Relaxed structures from a DFT study of the intrinsic stacking fault on (111) in a random zinc-blende GaAs0.25P0.75 alloy

They can include metastable forms and reference structures, such as a clean host or a free molecule. Learned potentials proposed many of the starting structures, and made any amorphous part.

The alloy (18 As, 72 Ga and 54 P atoms), relaxed in r2SCAN:
144
Lattice="11.6794 -6.7431 0 0 13.4863 0 0 -2.2477 19.105" pbc="T T T"
Ga 5.895 1.161 0.324
Ga 3.897 4.479 0.332
Ga 9.722 -5.603 0.393
Ga 7.843 -2.223 0.395
Ga 9.757 1.137 0.379
Ga 1.899 1.16 0.361
Ga 0.005 4.497 0.407
Ga 7.798 4.504 0.403
Ga 11.621 4.525 0.419
Ga 1.94 7.791 0.414
Ga 5.831 7.796 0.426
Ga 3.877 -2.257 0.466
P 9.76 1.134 2.744
P 9.723 -5.616 2.768
P 3.874 -2.288 2.813
P 7.803 -2.266 2.758
P 11.664 -2.236 2.775
As 1.92 1.116 2.793
As 5.866 1.127 2.752
As 3.896 4.525 2.776
P 7.819 4.527 2.773
P 11.663 4.491 2.793
P 1.934 7.862 2.784
P 5.84 7.864 2.792
Ga 7.788 -4.507 3.546
Ga 5.842 -1.184 3.514
Ga 9.725 -1.107 3.506
Ga 7.856 2.288 3.527
Ga 11.618 -4.464 3.592
Ga 1.934 -1.183 3.608
Ga 3.895 2.254 3.631
Ga 1.892 5.648 3.602
Ga 5.897 5.646 3.606
Ga 9.747 5.637 3.582
Ga 0.002 8.992 3.563
Ga 3.884 8.956 3.576
P 7.789 -4.543 5.919
As 5.8 -1.145 5.939
As 9.77 -1.131 5.937
P 0.027 9.002 5.945
P 3.877 8.966 5.944
P 11.675 -4.509 5.955
P 1.925 -1.132 5.978
P 3.863 2.267 5.988
As 7.805 2.288 5.954
P 1.958 5.621 5.967
P 5.843 5.631 5.975
P 9.742 5.637 5.957
Ga 11.672 -6.742 6.749
Ga 5.845 -3.452 6.699
Ga 9.721 -3.436 6.716
Ga 7.781 -0.008 6.736
Ga 1.915 3.383 6.749
Ga 3.896 6.743 6.745
Ga 1.956 10.113 6.749
Ga 3.827 0.034 6.774
Ga 5.793 3.402 6.766
Ga 9.804 3.415 6.767
Ga 7.793 6.725 6.762
Ga 0.066 6.778 6.773
As 5.824 -3.403 9.127
As 9.753 -3.392 9.149
P 0.004 -0.007 9.126
P 3.853 0.033 9.141
P 1.946 3.377 9.12
P 5.828 3.388 9.127
P 9.761 3.401 9.129
P 3.885 6.736 9.12
P 7.791 6.716 9.138
P 0.047 6.762 9.137
P 1.926 10.108 9.119
As 7.779 0.024 9.153
Ga 3.832 -2.219 9.88
Ga 1.914 1.146 9.933
Ga 9.799 1.163 9.889
Ga 3.885 4.498 9.875
Ga 7.787 4.476 9.911
Ga 1.97 7.879 9.944
Ga 0.013 11.252 9.929
Ga 9.741 -5.688 9.962
Ga 7.784 -2.254 10.002
Ga 5.782 1.169 9.953
Ga 0.056 4.529 9.953
Ga 5.834 7.792 9.952
P 9.741 -5.629 12.337
As 3.884 -2.244 12.321
P 1.91 1.14 12.316
P 5.838 1.139 12.333
As 9.745 1.12 12.328
P 0 4.487 12.336
As 3.891 4.494 12.326
P 7.79 4.498 12.293
P 11.678 4.522 12.312
P 1.949 7.869 12.332
P 5.853 7.851 12.325
P 7.799 -2.265 12.368
Ga 5.884 -3.409 13.13
Ga 9.745 -3.382 13.135
Ga 0 0.001 13.14
Ga 7.743 -0.029 13.149
Ga 3.873 0.074 13.091
Ga 9.736 3.433 13.09
Ga 7.794 6.728 13.078
Ga 3.899 6.794 13.143
Ga 1.883 10.098 13.137
Ga 1.899 3.35 13.155
Ga 5.895 3.361 13.152
Ga 0.049 6.706 13.155
P 5.854 -3.379 15.504
P 9.752 -3.366 15.524
P 0.009 0.011 15.528
As 3.893 0.02 15.528
P 7.793 -0.021 15.532
P 1.935 3.382 15.534
P 5.836 3.377 15.533
As 9.734 3.37 15.534
P 0.006 6.714 15.531
P 3.87 6.745 15.515
As 7.785 6.751 15.523
P 1.923 10.098 15.509
Ga 3.889 -2.31 16.247
Ga 9.778 -5.591 16.342
Ga 7.796 -2.266 16.316
Ga 9.745 1.065 16.328
Ga 1.903 1.162 16.34
Ga 5.898 1.152 16.335
Ga 0.007 4.491 16.333
Ga 3.885 4.5 16.309
Ga 1.928 7.86 16.279
Ga 5.782 7.89 16.292
Ga 7.74 4.479 16.38
Ga 0.037 11.27 16.351
P 9.76 -5.613 18.711
P 11.675 -2.268 18.706
As 3.89 -2.245 18.677
P 7.826 -2.24 18.687
P 1.928 1.144 18.698
P 9.721 1.123 18.704
P 5.87 1.152 18.691
P 3.89 4.473 18.687
P 7.786 4.487 18.737
P 11.655 4.511 18.714
As 1.914 7.845 18.714
As 5.849 7.85 18.723

The alloy (18 As, 72 Ga and 54 P atoms), relaxed in r2SCAN:
144
Lattice="11.6794 -6.7431 0 0 13.4863 0 1.9466 1.1239 19.1049" pbc="T T T"
Ga 5.898 1.163 0.327
Ga 3.895 4.476 0.333
Ga 7.84 -2.22 0.392
Ga 11.688 -2.247 0.403
Ga 9.755 1.134 0.382
Ga 1.896 1.164 0.36
Ga 7.795 4.508 0.408
Ga 11.627 4.524 0.42
Ga 1.94 7.798 0.413
Ga 5.835 7.798 0.424
Ga 9.719 7.88 0.393
Ga 3.875 11.224 0.462
P 9.758 1.131 2.747
P 7.801 -2.267 2.756
P 11.665 -2.24 2.772
As 1.919 1.115 2.793
As 5.866 1.124 2.755
As 3.893 4.521 2.777
P 7.816 4.526 2.777
P 11.664 4.488 2.793
P 1.932 7.862 2.783
P 5.84 7.861 2.791
P 9.72 7.866 2.769
P 3.872 11.194 2.809
Ga 5.841 -1.188 3.514
Ga 9.725 -1.11 3.505
Ga 7.855 2.288 3.529
Ga 7.786 8.979 3.547
Ga 11.616 -4.466 3.592
Ga 11.681 2.247 3.564
Ga 3.895 2.251 3.633
Ga 1.891 5.647 3.601
Ga 5.894 5.644 3.605
Ga 9.747 5.636 3.584
Ga 3.883 8.954 3.573
Ga 1.934 12.302 3.606
As 5.804 -1.144 5.94
As 9.772 -1.129 5.936
P 11.708 2.263 5.945
P 7.789 8.947 5.92
P 3.877 8.968 5.941
P 11.676 -4.508 5.955
P 3.868 2.269 5.991
As 7.805 2.292 5.956
P 1.959 5.625 5.967
P 5.842 5.631 5.974
P 9.744 5.639 5.958
P 1.925 12.355 5.975
Ga 9.723 -3.434 6.717
Ga 7.785 -0.004 6.736
Ga 1.916 3.384 6.743
Ga 3.898 6.747 6.744
Ga 5.842 10.033 6.701
Ga 1.958 10.115 6.749
Ga 3.828 0.033 6.768
Ga 11.747 0.039 6.772
Ga 5.796 3.405 6.777
Ga 9.804 3.416 6.767
Ga 7.79 6.725 6.757
Ga 11.675 6.745 6.754
As 9.753 -3.393 9.149
P 3.851 0.027 9.133
P 11.726 0.023 9.137
P 1.947 3.375 9.111
P 5.832 3.388 9.142
P 9.759 3.399 9.128
P 3.888 6.74 9.119
P 7.786 6.712 9.131
P 11.684 6.731 9.132
P 1.926 10.106 9.121
As 5.816 10.078 9.13
As 7.781 0.028 9.155
Ga 11.742 -2.211 9.943
Ga 1.921 1.145 9.929
Ga 5.773 1.159 9.95
Ga 9.801 1.167 9.899
Ga 3.88 4.504 9.87
Ga 7.798 4.482 9.925
Ga 11.689 4.497 9.932
Ga 1.973 7.878 9.946
Ga 3.828 11.268 9.888
Ga 7.776 -2.254 9.989
Ga 5.838 7.787 9.962
Ga 9.73 7.791 9.95
P 7.786 -2.267 12.349
P 11.689 -2.249 12.323
P 1.921 1.139 12.313
P 5.824 1.124 12.327
As 9.753 1.129 12.343
As 3.883 4.505 12.317
P 7.812 4.509 12.313
P 11.675 4.503 12.315
P 5.858 7.845 12.342
P 9.724 7.846 12.32
P 1.956 7.869 12.335
As 3.878 11.244 12.333
Ga 9.746 -3.383 13.064
Ga 7.744 -0.029 13.126
Ga 3.864 0.066 13.138
Ga 5.896 3.362 13.084
Ga 7.792 6.734 13.143
Ga 11.677 6.74 13.08
Ga 5.877 10.074 13.132
Ga 11.74 -0.035 13.163
Ga 1.9 3.348 13.155
Ga 9.743 3.431 13.154
Ga 3.901 6.799 13.161
Ga 1.883 10.091 13.152
As 9.736 -3.362 15.514
P 3.877 0.001 15.509
P 7.789 -0.002 15.501
P 11.706 0.002 15.542
P 1.947 3.38 15.536
As 5.855 3.381 15.523
P 9.75 3.367 15.536
P 7.772 6.747 15.529
As 11.683 6.73 15.528
P 3.888 6.77 15.539
P 1.929 10.089 15.529
P 5.819 10.101 15.506
Ga 3.871 11.232 16.247
Ga 7.727 -2.226 16.28
Ga 5.838 1.066 16.272
Ga 9.741 1.113 16.301
Ga 3.856 4.535 16.315
Ga 7.848 4.525 16.338
Ga 1.954 7.869 16.341
Ga 5.834 7.872 16.33
Ga 11.723 -2.222 16.355
Ga 1.982 1.153 16.353
Ga 11.689 4.441 16.357
Ga 9.686 7.847 16.363
As 7.795 -2.263 18.714
P 11.705 -2.242 18.72
P 1.92 1.139 18.715
As 5.838 1.129 18.694
P 9.772 1.134 18.678
P 3.877 4.516 18.681
P 7.817 4.526 18.693
P 11.667 4.497 18.723
P 1.944 7.849 18.711
P 5.839 7.845 18.7
P 9.733 7.858 18.726
As 3.861 11.218 18.692

The alloy (18 As, 72 Ga and 54 P atoms), relaxed in r2SCAN:
144
Lattice="11.6794 -6.7431 0 0 13.4863 0 -1.9466 1.1239 19.1049" pbc="T T T"
Ga 5.894 1.166 0.328
Ga 3.899 4.476 0.332
Ga 9.724 -5.605 0.39
Ga 7.841 -2.225 0.39
Ga 9.76 1.133 0.38
Ga 1.894 1.162 0.364
Ga 0.006 4.501 0.4
Ga 7.793 4.504 0.405
Ga 11.624 4.528 0.423
Ga 1.935 7.794 0.414
Ga 5.834 7.801 0.424
Ga 3.878 11.225 0.468
P 9.763 1.13 2.745
P 7.804 -2.27 2.754
As 1.921 1.114 2.796
As 5.867 1.126 2.756
P -0.014 4.505 2.77
As 3.898 4.521 2.776
P 7.819 4.524 2.774
P 1.933 7.861 2.784
P 5.842 7.862 2.791
P 9.725 7.867 2.767
P -0.013 11.233 2.795
P 3.876 11.195 2.814
Ga 5.845 -1.186 3.512
Ga 9.726 -1.11 3.504
Ga 7.859 2.287 3.527
Ga 7.789 8.977 3.545
Ga -0.06 2.278 3.592
Ga 3.895 2.253 3.634
Ga 1.892 5.645 3.6
Ga 5.897 5.644 3.605
Ga 9.748 5.636 3.582
Ga 0.003 8.991 3.565
Ga 3.885 8.954 3.574
Ga 1.936 12.301 3.61
As 5.802 -1.143 5.937
As 9.767 -1.129 5.936
P 7.786 8.944 5.918
P 0.025 9.006 5.946
P 3.874 8.969 5.943
P -0.005 2.236 5.956
P 3.863 2.271 5.991
As 7.804 2.291 5.954
P 1.954 5.622 5.966
P 5.841 5.632 5.975
P 9.741 5.638 5.957
P 1.924 12.356 5.979
Ga 9.72 -3.435 6.711
Ga 7.781 -0.003 6.737
Ga 3.893 6.745 6.738
Ga 5.843 10.036 6.699
Ga 3.828 0.035 6.769
Ga 1.914 3.385 6.754
Ga 5.794 3.403 6.77
Ga 9.803 3.417 6.769
Ga 7.792 6.724 6.761
Ga 0.064 6.782 6.772
Ga 1.954 10.114 6.751
Ga -0.008 13.488 6.753
As 9.753 -3.394 9.14
P 3.856 0.031 9.134
P 1.948 3.375 9.126
P 5.833 3.383 9.132
P 9.759 3.4 9.132
P 3.885 6.737 9.11
P 7.793 6.709 9.138
P 0.045 6.767 9.136
P 1.923 10.107 9.123
As 5.823 10.083 9.128
P 0.003 13.474 9.131
As 7.78 0.028 9.156
Ga 1.92 1.135 9.931
Ga 9.799 1.166 9.9
Ga 0.051 4.534 9.944
Ga 3.893 4.503 9.871
Ga 7.791 4.472 9.923
Ga 5.834 7.786 9.942
Ga 1.973 7.877 9.944
Ga 0.007 11.245 9.94
Ga 3.828 11.271 9.879
Ga 7.788 -2.252 9.992
Ga 5.777 1.164 9.96
Ga 9.738 7.799 9.959
As 3.878 -2.239 12.319
P 1.92 1.123 12.313
P 5.831 1.132 12.343
As 9.746 1.125 12.342
P -0.01 4.497 12.323
As 3.904 4.505 12.319
P 7.797 4.493 12.309
P 5.851 7.843 12.313
P 1.956 7.867 12.333
P 9.733 7.859 12.334
P -0.01 11.251 12.326
P 7.802 -2.262 12.355
Ga 9.742 -3.378 13.131
Ga 3.878 0.064 13.139
Ga 1.9 3.352 13.085
Ga 9.73 3.426 13.147
Ga 7.787 6.729 13.083
Ga 1.889 10.092 13.14
Ga 5.884 10.074 13.081
Ga -0.008 13.485 13.121
Ga 7.742 -0.031 13.15
Ga 5.897 3.355 13.155
Ga 0.056 6.713 13.16
Ga 3.904 6.801 13.16
As 5.84 -3.367 15.523
P 9.744 -3.36 15.522
P 3.9 0.014 15.51
P 7.792 0.006 15.533
As 1.946 3.377 15.524
P 5.867 3.355 15.537
P 9.728 3.363 15.525
As 7.787 6.729 15.531
P 0.005 6.753 15.538
P 3.878 6.76 15.539
P 1.91 10.104 15.512
P -0.009 13.474 15.499
Ga 9.774 -5.592 16.336
Ga 7.832 -2.221 16.343
Ga 1.94 1.064 16.275
Ga 5.847 1.114 16.327
Ga 9.741 1.127 16.307
Ga -0.039 4.53 16.336
Ga 3.953 4.523 16.313
Ga 1.937 7.873 16.338
Ga -0.021 11.236 16.274
Ga 3.828 11.266 16.267
Ga 7.801 4.44 16.358
Ga 5.793 7.848 16.377
P 9.708 -5.605 18.704
P 7.815 -2.242 18.711
As 1.941 1.128 18.697
P 5.877 1.135 18.695
P 9.729 1.106 18.689
P -0.018 4.515 18.695
P 3.923 4.524 18.677
P 7.775 4.497 18.723
P 1.943 7.846 18.705
P 5.841 7.858 18.736
As -0.033 11.22 18.71
As 3.899 11.225 18.706

The alloy (18 As, 72 Ga and 54 P atoms), relaxed in r2SCAN:
144
Lattice="11.6794 -6.7431 0 0 13.4863 0 1.9466 1.1239 19.105" pbc="T T T"
Ga 1.888 1.158 0.344
Ga 5.899 1.162 0.347
Ga 7.846 -2.215 0.401
Ga 11.683 -2.249 0.394
Ga 9.758 1.138 0.384
Ga 3.888 4.47 0.356
Ga 7.792 4.507 0.387
Ga 11.628 4.523 0.435
Ga 1.939 7.797 0.425
Ga 5.838 7.799 0.415
Ga 9.717 7.883 0.416
Ga 3.88 11.226 0.458
P 9.761 1.134 2.749
P 7.805 -2.264 2.763
P 11.663 -2.24 2.766
As 1.917 1.113 2.783
As 5.869 1.125 2.771
As 3.892 4.52 2.793
P 7.815 4.527 2.763
P 11.668 4.487 2.804
P 1.932 7.864 2.792
P 5.844 7.863 2.785
P 9.722 7.87 2.785
P 3.878 11.196 2.807
Ga 5.843 -1.188 3.521
Ga 9.729 -1.107 3.508
Ga 7.858 2.293 3.531
Ga 11.621 -4.464 3.595
Ga 3.889 2.247 3.637
Ga 11.681 2.247 3.575
Ga 1.886 5.646 3.605
Ga 5.897 5.646 3.605
Ga 9.745 5.633 3.582
Ga 3.888 8.955 3.572
Ga 7.785 8.981 3.553
Ga 1.939 12.303 3.606
As 5.801 -1.146 5.946
As 9.77 -1.129 5.938
P 7.785 8.945 5.926
P 3.879 8.968 5.941
P 11.675 -4.509 5.957
P 3.859 2.265 5.995
As 7.804 2.294 5.958
P 11.703 2.26 5.956
P 1.952 5.621 5.971
P 5.841 5.632 5.974
P 9.738 5.635 5.957
P 1.926 12.354 5.975
Ga 9.722 -3.434 6.716
Ga 7.784 -0.003 6.737
Ga 3.893 6.745 6.738
Ga 11.672 6.741 6.745
Ga 5.842 10.033 6.712
Ga 1.958 10.112 6.748
Ga 3.827 0.031 6.777
Ga 11.744 0.036 6.782
Ga 1.912 3.382 6.757
Ga 5.79 3.404 6.77
Ga 9.801 3.417 6.778
Ga 7.79 6.724 6.763
As 9.757 -3.391 9.146
P 3.854 0.028 9.144
P 11.726 0.022 9.147
P 1.945 3.373 9.128
P 5.827 3.389 9.133
P 9.758 3.406 9.142
P 3.885 6.74 9.111
P 7.792 6.713 9.14
P 11.684 6.727 9.121
P 1.933 10.107 9.119
As 5.826 10.081 9.142
As 7.786 0.033 9.156
Ga 1.912 1.133 9.926
Ga 5.779 1.166 9.946
Ga 9.803 1.172 9.901
Ga 3.882 4.507 9.868
Ga 7.782 4.479 9.922
Ga 11.699 4.499 9.928
Ga 5.834 7.783 9.948
Ga 9.744 7.797 9.945
Ga 1.974 7.88 9.942
Ga 3.833 11.267 9.889
Ga 7.791 -2.246 9.987
Ga 11.735 -2.213 9.954
P 7.802 -2.26 12.336
P 11.681 -2.255 12.327
P 1.907 1.122 12.297
P 5.831 1.134 12.31
As 9.751 1.137 12.331
As 3.884 4.507 12.302
P 7.787 4.504 12.299
P 11.684 4.506 12.3
P 5.848 7.839 12.311
P 1.953 7.869 12.319
P 9.743 7.853 12.303
As 3.879 11.237 12.322
Ga 7.789 8.97 13.048
Ga 11.671 -4.495 13.117
Ga 9.745 -1.17 13.135
Ga 5.887 -1.101 13.104
Ga 3.862 2.196 13.068
Ga 7.746 2.287 13.124
Ga 11.741 2.293 13.146
Ga 1.894 5.647 13.145
Ga 5.885 5.632 13.142
Ga 9.737 5.61 13.059
Ga 3.907 8.924 13.13
Ga 1.889 12.397 13.135
P 11.681 -4.478 15.511
P 5.847 -1.124 15.471
P 9.755 -1.11 15.513
As 3.869 2.24 15.505
P 7.797 2.246 15.504
P 11.71 2.249 15.525
P 1.923 5.643 15.522
P 5.828 5.62 15.522
As 9.746 5.604 15.507
P 3.884 8.972 15.51
As 7.778 8.992 15.494
P 1.939 12.358 15.512
Ga 3.901 11.237 16.239
Ga 7.791 -2.191 16.271
Ga 11.683 -2.243 16.326
Ga 1.887 1.091 16.342
Ga 5.879 1.092 16.259
Ga 9.758 1.137 16.292
Ga 3.87 4.546 16.303
Ga 7.743 4.473 16.327
Ga 11.731 4.462 16.347
Ga 5.798 7.847 16.34
Ga 1.949 7.869 16.328
Ga 9.773 7.895 16.348
P 13.578 -5.615 18.718
As 7.806 -2.257 18.715
P 11.698 -2.248 18.71
As 5.844 1.133 18.693
P 9.774 1.14 18.683
P 3.876 4.517 18.681
P 7.798 4.516 18.695
P 11.675 4.501 18.722
P 5.832 7.837 18.716
P 1.945 7.85 18.71
P 9.746 7.866 18.723
As 3.863 11.217 18.695

The alloy (18 As, 72 Ga and 54 P atoms), relaxed in r2SCAN:
144
Lattice="11.6794 -6.7431 0 0 13.4863 0 -1.9466 1.1239 19.1054" pbc="T T T"
Ga 5.891 1.168 0.325
Ga 3.892 4.474 0.345
Ga 9.717 -5.603 0.392
Ga 7.841 -2.224 0.41
Ga 9.763 1.139 0.387
Ga 1.891 1.161 0.377
Ga 0.009 4.498 0.388
Ga 7.783 4.51 0.404
Ga 11.622 4.526 0.423
Ga 1.94 7.79 0.426
Ga 5.836 7.8 0.423
Ga 3.886 11.223 0.46
P 7.801 -2.268 2.769
As 1.917 1.116 2.805
As 5.864 1.127 2.756
P 9.764 1.135 2.751
P -0.013 4.505 2.762
As 3.891 4.522 2.787
P 7.812 4.528 2.773
P 1.932 7.86 2.794
P 5.843 7.864 2.79
P 9.72 7.869 2.769
P -0.015 11.231 2.796
P 3.881 11.196 2.808
Ga 5.843 -1.184 3.52
Ga 9.73 -1.108 3.503
Ga 7.856 2.29 3.526
Ga -0.065 2.281 3.593
Ga 3.894 2.252 3.64
Ga 1.887 5.645 3.607
Ga 5.894 5.646 3.608
Ga 9.746 5.636 3.581
Ga 0.003 8.992 3.575
Ga 3.887 8.955 3.574
Ga 7.787 8.977 3.554
Ga 1.938 12.299 3.606
As 5.804 -1.144 5.945
As 9.774 -1.13 5.934
P 7.79 8.943 5.926
P 3.88 8.968 5.942
P -0.004 2.235 5.957
P 3.864 2.267 5.998
As 7.805 2.291 5.954
P 1.955 5.621 5.972
P 5.842 5.631 5.976
P 9.742 5.636 5.956
P 0.028 9.005 5.956
P 1.929 12.353 5.976
Ga 9.723 -3.433 6.718
Ga 7.787 -0.004 6.735
Ga 3.895 6.745 6.74
Ga 5.845 10.033 6.707
Ga -0.005 13.486 6.746
Ga 3.829 0.032 6.777
Ga 1.913 3.383 6.756
Ga 5.794 3.403 6.773
Ga 9.802 3.416 6.773
Ga 7.792 6.722 6.763
Ga 0.065 6.78 6.78
Ga 1.961 10.114 6.753
As 9.752 -3.389 9.149
P 3.853 0.028 9.144
P 1.942 3.374 9.128
P 5.824 3.386 9.136
P 9.753 3.404 9.137
P 3.884 6.74 9.112
P 7.788 6.711 9.139
P 0.042 6.767 9.146
P 1.932 10.109 9.124
As 5.826 10.08 9.137
P 0.003 13.472 9.123
As 7.783 0.031 9.153
Ga 1.912 1.136 9.928
Ga 5.78 1.162 9.947
Ga 9.797 1.172 9.9
Ga 3.88 4.507 9.868
Ga 7.779 4.476 9.922
Ga 5.834 7.784 9.949
Ga 9.738 7.797 9.943
Ga 1.973 7.88 9.939
Ga 0.014 11.242 9.925
Ga 3.838 11.267 9.889
Ga 7.786 -2.245 9.99
Ga 0.053 4.534 9.953
P 7.798 -2.257 12.341
As 3.895 -2.249 12.323
P 1.914 1.125 12.298
P 5.838 1.129 12.314
As 9.744 1.135 12.331
P 0 4.492 12.326
As 3.887 4.507 12.303
P 7.785 4.5 12.298
P 5.851 7.842 12.314
P 1.956 7.868 12.315
P 9.737 7.854 12.3
P 0 11.246 12.295
Ga 9.739 -1.172 13.139
Ga 5.894 -1.095 13.133
Ga -0.013 2.249 13.103
Ga 3.877 2.196 13.072
Ga 7.742 2.287 13.137
Ga 1.897 5.647 13.145
Ga 5.888 5.635 13.14
Ga 9.73 5.611 13.053
Ga 3.907 8.925 13.131
Ga 0.058 9.027 13.132
Ga 7.787 8.977 13.057
Ga 1.895 12.39 13.109
As 7.775 -4.484 15.507
P 5.859 -1.114 15.511
P 9.742 -1.112 15.519
As 3.895 2.241 15.508
P 7.791 2.246 15.523
P -0.009 2.264 15.49
P 1.928 5.643 15.522
P 5.835 5.623 15.52
As 9.732 5.602 15.499
P 0.024 8.977 15.507
P 3.884 8.972 15.51
P 1.945 12.345 15.477
Ga 3.903 -2.25 16.24
Ga 9.767 -5.597 16.344
Ga 7.796 -2.192 16.336
Ga 1.892 1.085 16.262
Ga 5.889 1.098 16.338
Ga 9.752 1.135 16.298
Ga -0.002 4.501 16.307
Ga 7.737 4.472 16.349
Ga 3.881 4.551 16.302
Ga 5.797 7.846 16.343
Ga 1.944 7.873 16.325
Ga 0.048 11.197 16.282
P 7.806 -2.237 18.715
As 1.933 1.131 18.695
P 5.885 1.133 18.713
P 9.734 1.11 18.691
P -0.012 4.506 18.684
P 3.91 4.53 18.679
P 7.763 4.503 18.725
P 1.944 7.842 18.708
P 5.839 7.859 18.72
P 9.705 7.882 18.719
As -0.026 11.212 18.723
As 3.913 11.221 18.696

The alloy (18 As, 72 Ga and 54 P atoms), relaxed in r2SCAN:
144
Lattice="11.6794 -6.7431 0 0 13.4863 0 0 -2.2477 19.1053" pbc="T T T"
Ga 5.891 1.163 0.347
Ga 3.893 4.474 0.328
Ga 9.719 -5.61 0.394
Ga 7.843 -2.218 0.397
Ga 9.761 1.15 0.377
Ga 1.897 1.15 0.366
Ga 0.006 4.495 0.408
Ga 7.796 4.506 0.398
Ga 11.622 4.523 0.431
Ga 1.939 7.795 0.426
Ga 5.833 7.795 0.434
Ga 3.879 -2.255 0.455
P 9.763 1.139 2.744
P 9.721 -5.621 2.77
P 3.877 -2.287 2.805
P 7.802 -2.266 2.76
P 11.666 -2.238 2.775
As 1.92 1.11 2.798
As 5.863 1.124 2.77
As 3.893 4.522 2.776
P 7.817 4.526 2.769
P 11.664 4.486 2.801
P 1.933 7.862 2.794
P 5.843 7.861 2.797
Ga 5.842 -1.188 3.522
Ga 9.727 -1.104 3.502
Ga 7.858 2.291 3.528
Ga 7.789 -4.507 3.551
Ga 11.617 -4.466 3.592
Ga 1.937 -1.188 3.61
Ga 3.89 2.254 3.639
Ga 1.891 5.646 3.606
Ga 5.896 5.642 3.606
Ga 9.746 5.634 3.584
Ga 0.002 8.991 3.576
Ga 3.886 8.958 3.573
P 7.788 -4.539 5.924
As 5.802 -1.144 5.947
As 9.77 -1.126 5.934
P 3.879 8.972 5.943
P 11.675 -4.507 5.956
P 1.927 -1.132 5.978
P 3.861 2.271 5.996
As 7.804 2.294 5.955
P 1.956 5.624 5.972
P 5.841 5.632 5.975
P 9.741 5.638 5.958
P 0.027 9.006 5.957
Ga 11.674 -6.742 6.747
Ga 5.844 -3.451 6.711
Ga 9.723 -3.432 6.716
Ga 7.784 -0.001 6.736
Ga 3.895 6.747 6.74
Ga 3.827 0.035 6.775
Ga 1.912 3.384 6.756
Ga 5.793 3.404 6.772
Ga 9.802 3.418 6.775
Ga 7.792 6.725 6.761
Ga 0.064 6.78 6.778
Ga 1.96 10.115 6.754
As 5.825 -3.408 9.143
As 9.753 -3.393 9.148
P 0.005 -0.016 9.123
P 3.854 0.028 9.142
P 1.941 3.371 9.128
P 5.827 3.385 9.135
P 9.757 3.402 9.139
P 3.885 6.738 9.113
P 7.792 6.709 9.137
P 0.042 6.761 9.144
P 1.933 10.106 9.125
As 7.782 0.03 9.154
Ga 9.742 -5.692 9.945
Ga 3.836 -2.216 9.891
Ga 1.913 1.133 9.929
Ga 5.779 1.162 9.949
Ga 9.798 1.168 9.899
Ga 3.881 4.503 9.864
Ga 7.783 4.476 9.921
Ga 5.837 7.78 9.949
Ga 1.97 7.876 9.939
Ga 0.017 11.242 9.926
Ga 7.788 -2.246 9.99
Ga 0.051 4.529 9.953
P 9.743 -5.633 12.303
P 7.801 -2.255 12.341
P 11.677 -2.255 12.326
As 3.887 -2.239 12.324
P 1.913 1.123 12.302
P 5.833 1.132 12.315
As 9.744 1.134 12.33
As 3.885 4.502 12.298
P 7.788 4.501 12.297
P 5.855 7.839 12.311
P 1.948 7.866 12.313
P 0.001 11.252 12.296
Ga 7.794 -4.508 13.051
Ga 11.672 -4.495 13.113
Ga 9.743 -1.17 13.145
Ga 1.887 -1.09 13.133
Ga 5.896 -1.094 13.13
Ga 3.87 2.194 13.079
Ga 7.742 2.287 13.13
Ga 1.896 5.64 13.137
Ga 5.885 5.626 13.133
Ga 9.732 5.611 13.063
Ga 3.906 8.928 13.105
Ga 0.052 9.038 13.132
As 7.787 -4.484 15.497
P 1.934 -1.131 15.509
P 5.862 -1.112 15.506
P 9.752 -1.109 15.527
As 3.883 2.24 15.518
P 7.791 2.248 15.513
P 0.002 2.264 15.504
P 1.928 5.632 15.512
P 5.828 5.608 15.512
As 9.736 5.601 15.513
P 0.016 8.992 15.507
P 3.881 8.974 15.474
Ga 3.903 -2.255 16.22
Ga 9.777 -5.594 16.349
Ga 7.803 -2.193 16.329
Ga 1.892 1.095 16.327
Ga 5.887 1.106 16.323
Ga 9.749 1.143 16.299
Ga 0.006 4.499 16.325
Ga 3.873 4.547 16.319
Ga 7.734 4.47 16.348
Ga 5.795 7.841 16.281
Ga 1.942 7.869 16.266
Ga 0.042 11.197 16.341
P 9.759 -5.615 18.724
P 11.678 -2.267 18.708
As 3.894 -2.236 18.667
P 7.826 -2.225 18.706
P 1.923 1.13 18.696
P 5.868 1.145 18.692
P 9.723 1.14 18.693
P 3.887 4.478 18.703
P 7.783 4.487 18.723
P 11.652 4.498 18.717
As 1.914 7.846 18.713
As 5.853 7.845 18.722
